Relaxed structures: Im-3m Cs(110) on P63/mmc Hf(10-10)

4 cells of Cs(110) on 7 of Hf(10-10), with [1-13] along [1-21-6]; the film is strained by +3.1% and +1.1% in the plane and −1.0% along its normal. The learned potential PET-MAD placed the film on the substrate, for up to three pairs of terminations. DFT then relaxed up to 6 Å on each side of the interface, with the rest of the substrate held and the rest of the film rigid, and the same atoms of each slab alone.

The interface (Cs12Hf70), relaxed in r2SCAN+rVV10:
82
Lattice="3.1827 10.0441 0 -9.5482 5.022 0 0 0 38.4" pbc="T T F"
Hf -6.383 3.772 7.345
Hf -3.2 3.771 7.345
Hf -0.017 3.772 7.345
Hf -6.383 8.793 7.345
Hf -3.2 8.793 7.345
Hf -0.017 8.793 7.345
Hf -6.383 13.816 7.345
Hf -1.607 1.257 8.235
Hf -7.972 6.279 8.235
Hf -4.789 6.279 8.235
Hf -1.607 6.279 8.235
Hf 1.576 6.279 8.235
Hf -4.789 11.301 8.235
Hf -1.607 11.301 8.235
Hf -4.784 3.771 10.014
Hf -1.601 3.771 10.014
Hf -7.966 8.793 10.014
Hf -4.784 8.793 10.014
Hf -1.601 8.793 10.014
Hf 1.582 8.793 10.014
Hf -4.783 13.815 10.014
Hf -0.008 1.257 10.959
Hf -6.374 6.279 10.959
Hf -3.191 6.279 10.959
Hf -0.008 6.279 10.959
Hf -6.374 11.301 10.959
Hf -3.191 11.301 10.959
Hf -0.008 11.301 10.959
Hf -6.365 3.767 12.786
Hf -3.183 3.767 12.786
Hf 0 3.766 12.786
Hf -6.365 8.789 12.786
Hf -3.183 8.789 12.786
Hf 0 8.789 12.786
Hf -6.366 13.811 12.786
Hf -1.591 1.256 13.705
Hf -7.957 6.277 13.705
Hf -4.774 6.277 13.705
Hf -1.591 6.277 13.705
Hf 1.591 6.277 13.705
Hf -4.774 11.3 13.705
Hf -1.591 11.3 13.705
Hf -4.774 3.765 15.55
Hf -1.592 3.762 15.555
Hf -7.958 8.796 15.556
Hf -4.774 8.78 15.554
Hf -1.593 8.795 15.553
Hf 1.592 8.78 15.556
Hf -4.774 13.814 15.555
Hf -0.001 1.254 16.467
Hf -6.367 6.285 16.482
Hf -3.175 6.266 16.471
Hf -0.013 6.292 16.481
Hf -6.354 11.284 16.479
Hf -3.191 11.309 16.47
Hf 0.002 11.29 16.484
Hf -6.347 3.768 18.291
Hf -3.201 3.763 18.293
Hf 0.018 3.769 18.271
Hf -6.369 8.788 18.331
Hf -3.182 8.786 18.251
Hf 0.003 8.789 18.335
Hf -6.384 13.805 18.27
Hf -1.568 1.321 19.104
Hf -7.978 6.207 19.099
Hf -1.599 6.237 19.13
Hf -4.763 6.32 19.09
Hf 1.589 6.276 19.072
Hf -4.761 11.334 19.129
Hf -1.607 11.256 19.089
Cs -8.366 8.699 22.14
Cs -3.155 8.793 22.133
Cs -4.802 3.773 22.166
Cs 2.073 8.833 22.154
Cs -0.029 4.394 26.752
Cs -4.803 6.905 26.752
Cs -0.825 10.672 26.752
Cs -5.599 13.183 26.752
Cs 0.37 1.254 31.058
Cs -4.404 3.765 31.058
Cs -0.425 7.532 31.058
Cs -5.2 10.043 31.058

The strained slab of Im-3m Cs(110) alone (Cs12), relaxed in r2SCAN+rVV10:
12
Lattice="3.1827 10.0441 0 -9.5482 5.022 0 0 0 22.4" pbc="T T F"
Cs -4.375 3.745 6.89
Cs -9.149 6.256 6.89
Cs -0.397 7.511 6.89
Cs -5.171 10.022 6.89
Cs 0.001 4.373 11.203
Cs -4.773 6.884 11.203
Cs -0.795 10.65 11.203
Cs -5.569 13.161 11.203
Cs -4.374 3.744 15.51
Cs -9.148 6.255 15.51
Cs -0.395 7.51 15.51
Cs -5.17 10.021 15.51
